Relaxed structures from a DFT study of a free-standing (112) film of 3 cation layers cut from tetragonal (P42/nmc) Hf0.5Zr0.5O2; indexed on a 3.6 × 3.6 × 5.2 Å cell, Hf and Zr in alternate planes, bare

They can include metastable forms, forms that only their symmetry keeps from distorting, and reference structures, such as a clean host or a free molecule. Many lattices were held, and may come from another functional. Learned potentials proposed many of the starting structures, and made any amorphous part.

A film (3 Hf, 12 O and 3 Zr atoms), relaxed in r2SCAN+rVV10:
18
Lattice="5.0625 0 0 0 7.2434 0 0 0 19.3" pbc="T T F"
O 1.837 5.811 7.01
O 4.221 3.011 7.432
O 1.749 2.094 7.886
Zr 2.479 0.12 7.999
Hf 2.758 4.221 7.955
O 3.915 5.914 8.36
Hf 0.149 2.464 9.083
O 1.25 4.288 9.395
O 1.337 7.156 9.635
O 3.827 0.965 9.661
O 3.773 3.868 9.888
Zr 4.904 5.758 10.214
O 1.156 2.201 10.901
Hf 2.613 0.795 11.223
Zr 2.293 3.916 11.388
O 3.294 6.101 11.44
O 0.789 5.103 11.86
O 3.22 2.325 12.29

A film (3 Hf, 12 O and 3 Zr atoms), relaxed in r2SCAN+rVV10 with its symmetry held:
18
Lattice="5.0625 0 0 0 7.2434 0 0 0 18.5" pbc="T T F"
O 1.691 1.985 6.985
O 3.363 5.576 7.101
Zr 2.379 0.184 7.544
O 4.121 2.378 7.557
Hf 2.706 3.736 7.561
O 0.919 6.112 7.588
O 3.771 0.253 9.12
O 1.328 3.775 9.084
Hf 0.038 2.187 9.25
Zr 4.97 5.809 9.25
O 1.328 0.599 9.416
O 3.771 4.121 9.38
Hf 2.706 0.638 10.939
O 4.121 1.996 10.943
O 0.919 5.506 10.912
Zr 2.379 4.19 10.956
O 3.363 6.041 11.399
O 1.691 2.389 11.515

A film (3 Hf, 12 O and 3 Zr atoms), relaxed in r2SCAN+rVV10:
18
Lattice="5.0625 0 0 0 7.2434 0 0 0 19.3" pbc="T T F"
O 3.225 5.845 7.011
O 0.816 1.416 7.431
Zr 2.3 0.209 7.905
O 3.316 2.395 7.881
Hf 2.59 4.321 8.062
O 1.147 5.753 8.374
Hf 4.911 2.004 9.088
O 3.79 0.172 9.402
O 3.751 4.526 9.65
O 1.263 3.473 9.672
O 1.267 0.59 9.894
Zr 0.157 5.956 10.223
O 3.909 2.224 10.915
Hf 2.767 0.517 11.338
Zr 2.46 3.649 11.285
O 1.772 5.635 11.435
O 4.248 6.57 11.863
O 1.846 2.089 12.289
